Relaxed structures from a DFT study of these cases:
- solid Ta(tBu-amd)2(NtBu)Br; molecular crystal, 4 formula units per primitive cell, an ordered model of a disordered crystal
- gaseous Ta(tBu-amd)2(NtBu)Br; 4 formula units per primitive cell, an ordered model of a disordered crystal

They can include metastable forms, forms that only their symmetry keeps from distorting, and reference structures, such as a clean host or a free molecule. Many lattices were held, and may come from another functional.

The crystal (TaC24H51N5Br), relaxed in rev-vdW-DF2 with the lattice free:
{"group": "P2_1/c", "cell": {"a": 11.733, "b": 16.305, "c": 18.302, "beta": 124.4}, "sites": [["Br", "4e", 0.3271, 0.6445, 0.1658], ["C", "4e", 0.0263, 0.6445, 0.5804], ["C", "4e", 0.0334, 0.6901, 0.9382], ["C", "4e", 0.0381, 0.2175, 0.9831], ["C", "4e", 0.054, 0.2127, 0.4331], ["C", "4e", 0.0787, 0.6597, 0.2923], ["C", "4e", 0.0835, 0.5717, 0.4058], ["C", "4e", 0.0858, 0.604, 0.8034], ["C", "4e", 0.1037, 0.5123, 0.9232], ["C", "4e", 0.1106, 0.1586, 0.6275], ["C", "4e", 0.1561, 0.5904, 0.9034], ["C", "4e", 0.173, 0.6123, 0.3792], ["C", "4e", 0.1808, 0.1891, 0.0631], ["C", "4e", 0.2477, 0.5422, 0.3655], ["C", "4e", 0.3085, 0.1948, 0.8843], ["C", "4e", 0.3103, 0.5777, 0.9442], ["C", "4e", 0.3134, 0.5158, 0.6824], ["C", "4e", 0.3668, 0.1603, 0.4441], ["C", "4e", 0.3676, 0.1978, 0.3143], ["C", "4e", 0.3889, 0.6982, 0.4706], ["C", "4e", 0.402, 0.2303, 0.4033], ["C", "4e", 0.4063, 0.5915, 0.7053], ["C", "4e", 0.4463, 0.6277, 0.7946], ["C", "4e", 0.4465, 0.6814, 0.4163], ["C", "4e", 0.4622, 0.0647, 0.7879], ["H", "4e", 0.0058, 0.6175, 0.2388], ["H", "4e", 0.0078, 0.5303, 0.3529], ["H", "4e", 0.0086, 0.0102, 0.6088], ["H", "4e", 0.0191, 0.7064, 0.3008], ["H", "4e", 0.0266, 0.1127, 0.7336], ["H", "4e", 0.0279, 0.6183, 0.4174], ["H", "4e", 0.0429, 0.5922, 0.5494], ["H", "4e", 0.0437, 0.1248, 0.9008], ["H", "4e", 0.0486, 0.6903, 0.1206], ["H", "4e", 0.1053, 0.5507, 0.7748], ["H", "4e", 0.1085, 0.2353, 0.4041], ["H", "4e", 0.1118, 0.1087, 0.6676], ["H", "4e", 0.1129, 0.1604, 0.476], ["H", "4e", 0.1264, 0.6614, 0.6405], ["H", "4e", 0.1298, 0.6586, 0.7925], ["H", "4e", 0.1318, 0.0418, 0.4005], ["H", "4e", 0.1387, 0.6909, 0.2712], ["H", "4e", 0.1482, 0.5358, 0.4671], ["H", "4e", 0.1547, 0.5069, 0.9953], ["H", "4e", 0.1601, 0.1363, 0.5951], ["H", "4e", 0.171, 0.1494, 0.1079], ["H", "4e", 0.173, 0.0073, 0.8278], ["H", "4e", 0.1747, 0.2086, 0.6722], ["H", "4e", 0.2004, 0.2106, 0.8323], ["H", "4e", 0.2227, 0.5302, 0.6835], ["H", "4e", 0.232, 0.1528, 0.0386], ["H", "4e", 0.2506, 0.24, 0.1018], ["H", "4e", 0.2563, 0.1454, 0.3985], ["H", "4e", 0.2567, 0.1825, 0.2711], ["H", "4e", 0.2769, 0.007, 0.1159], ["H", "4e", 0.291, 0.5606, 0.3282], ["H", "4e", 0.3115, 0.1747, 0.9427], ["H", "4e", 0.326, 0.5242, 0.914], ["H", "4e", 0.3311, 0.5165, 0.43], ["H", "4e", 0.3394, 0.1429, 0.8608], ["H", "4e", 0.3536, 0.6477, 0.7911], ["H", "4e", 0.354, 0.6321, 0.9334], ["H", "4e", 0.3648, 0.6843, 0.3451], ["H", "4e", 0.3662, 0.5675, 0.0161], ["H", "4e", 0.3722, 0.0336, 0.2305], ["H", "4e", 0.3853, 0.1755, 0.5086], ["H", "4e", 0.3927, 0.1175, 0.7697], ["H", "4e", 0.3927, 0.2432, 0.281], ["H", "4e", 0.4073, 0.0163, 0.7376], ["H", "4e", 0.4262, 0.105, 0.4524], ["H", "4e", 0.4272, 0.1421, 0.324], ["H", "4e", 0.4746, 0.2265, 0.0698], ["H", "4e", 0.4864, 0.1816, 0.6885], ["H", "4e", 0.4894, 0.041, 0.8523], ["H", "4e", 0.4934, 0.62, 0.43], ["H", "4e", 0.4987, 0.0816, 0.6521], ["N", "4e", 0.0603, 0.7444, 0.4943], ["N", "4e", 0.146, 0.6631, 0.9475], ["N", "4e", 0.268, 0.6693, 0.4513], ["N", "4e", 0.3384, 0.6536, 0.6378], ["N", "4e", 0.4498, 0.746, 0.5432], ["Ta", "4e", 0.2756, 0.7353, 0.5582]]}

A free molecule (1 Br, 24 C, 51 H, 5 N and 1 Ta atoms), relaxed in rev-vdW-DF2:
82
pbc="F F F"
H 2.993 -2.712 1.482
H 3.907 -2.164 2.914
H 3.581 -1.028 1.57
H 1.281 0.015 4.387
H 2.551 0.592 3.273
H 2.942 -0.611 4.532
H 0.307 -2.324 4.096
H 1.942 -2.999 4.353
H 1 -3.436 2.893
H 3.753 -1.615 -2.459
H 3.773 -3.303 -1.928
H 3.619 -2 -0.722
H 0.295 -2.94 -3.346
H 1.91 -3.627 -3.63
H 1.599 -1.918 -3.99
H 1.57 -3.464 0.08
H 1.886 -4.527 -1.323
H 0.272 -3.807 -1.078
H -0.047 2.459 1.263
H 1.147 3.789 1.18
H 1.647 2.153 1.708
H 0.574 2.928 -2.423
H 0.569 4.24 -1.219
H -0.662 2.945 -1.142
H 3.447 1.997 -0.146
H 3.071 2.745 -1.726
H 2.974 3.71 -0.249
H -3.835 -1.493 -1.725
H -4.216 -0.819 -3.336
H -4.615 0.1 -1.872
H -0.547 -0.59 -3.237
H -1.978 -1.167 -4.14
H -1.534 -1.915 -2.574
H -3.036 2.155 -2.774
H -2.796 1.159 -4.225
H -1.39 1.72 -3.284
H -1.797 3.181 2.265
H -2.696 2.735 3.73
H -3.539 2.805 2.181
H -4.267 0.285 2.074
H -3.81 0.332 3.791
H -3.136 -0.927 2.713
H -1.543 0.931 4.525
H -0.251 1.332 3.358
H -0.855 -0.337 3.467
H 1.983 1.439 -3.074
H 2.334 -0.255 -3.472
H 3.417 0.646 -2.391
H -4.012 1.786 -1.132
H -3.184 2.852 0.018
H -4.312 1.617 0.605
Br -1.669 -2.714 0.538
N 0.925 -1.003 1.812
N 1.134 -1.209 -1.264
N 1.038 0.893 -0.574
N -1.87 0.186 -1.042
N -1.669 0.687 1.129
C 3.165 -1.862 2.157
C 2.17 -0.286 3.817
C 1.24 -2.621 3.592
C 3.323 -2.317 -1.733
C 1.371 -2.73 -3.286
C 1.35 -3.627 -0.985
C 0.992 2.711 1.022
C 0.394 3.161 -1.362
C 2.788 2.71 -0.668
C -3.869 -0.568 -2.321
C -1.572 -0.97 -3.135
C -2.424 1.351 -3.205
C -2.591 2.525 2.655
C -3.434 0.13 2.775
C -1.148 0.719 3.519
C 2.366 0.491 -2.673
C -3.543 1.825 -0.149
C 1.85 -1.428 2.833
C 1.786 -2.422 -1.832
C 1.307 2.34 -0.435
C -2.452 0.042 -2.393
C -2.222 1.034 2.475
C 1.53 0.055 -1.494
C -2.377 0.872 -0.049
Ta -0.173 -0.641 0.437

A free molecule (1 Br, 24 C, 51 H, 5 N and 1 Ta atoms), relaxed in rev-vdW-DF2:
82
pbc="F F F"
H 1.701 -1.598 3.478
H 0.999 -2.887 4.495
H 0.175 -1.314 4.361
H -1.946 -3.549 2.186
H -1.984 -2.397 3.541
H -1.229 -4.001 3.765
H 0.272 -4.162 1.092
H 1.04 -4.508 2.667
H 1.763 -3.299 1.562
H 2.339 -3.354 -2.449
H 1.202 -4.703 -2.307
H 1.647 -3.767 -0.858
H -0.93 -2.016 -3.875
H -0.075 -3.546 -4.175
H 0.821 -2.016 -4.18
H -0.971 -3.635 -0.558
H -1.109 -4.479 -2.129
H -1.938 -2.92 -1.861
H 1.241 1.749 1.745
H 2.989 1.994 2.04
H 2.254 0.374 2.245
H 2.72 2.124 -1.697
H 3.295 2.982 -0.246
H 1.542 2.787 -0.539
H 4.375 0.3 -0.865
H 4.609 0.922 0.772
H 3.89 -0.69 0.543
H -3.51 1.519 -2.287
H -3.079 2.47 -3.737
H -3.108 3.247 -2.142
H -0.142 0.296 -3.32
H -1.418 0.876 -4.429
H -1.837 -0.165 -3.033
H -0.468 3.918 -2.464
H -0.608 3.177 -4.072
H 0.631 2.6 -2.929
H -3.48 2.702 1.773
H -3.422 2.253 3.493
H -3.478 0.985 2.231
H -1.507 -0.109 3.247
H -1.457 1.171 4.495
H 0.001 0.789 3.535
H -1.074 3.37 4.015
H -1.396 4.145 2.462
H 0.156 3.31 2.737
H 3.002 0.166 -2.539
H 2.302 -1.297 -3.26
H 3.47 -1.434 -1.929
H -0.684 4.209 0.386
H -2.416 3.918 0.622
H -1.759 4.059 -1.016
Br -3.051 -1.042 -0.179
N -0.264 -1.566 1.618
N 0.364 -1.497 -1.407
N 1.456 0.075 -0.294
N -1.108 1.466 -1.113
N -1.064 1.462 1.123
C 0.757 -2.061 3.806
C -1.379 -3.175 3.051
C 0.814 -3.714 1.937
C 1.432 -3.693 -1.933
C 0.004 -2.561 -3.687
C -1.026 -3.492 -1.646
C 2.234 1.297 1.644
C 2.522 2.295 -0.628
C 3.93 0.333 0.137
C -2.856 2.317 -2.669
C -1.181 0.647 -3.378
C -0.404 2.967 -3.01
C -3.068 1.974 2.487
C -1.094 0.876 3.498
C -0.927 3.271 2.929
C 2.63 -0.843 -2.321
C -1.559 3.675 -0.017
C -0.025 -2.6 2.593
C 0.22 -2.767 -2.173
C 2.529 0.98 0.171
C -1.382 1.889 -2.503
C -1.528 1.922 2.469
C 1.492 -0.77 -1.331
C -1.267 2.194 -0.037
Ta -0.61 -0.424 0.274
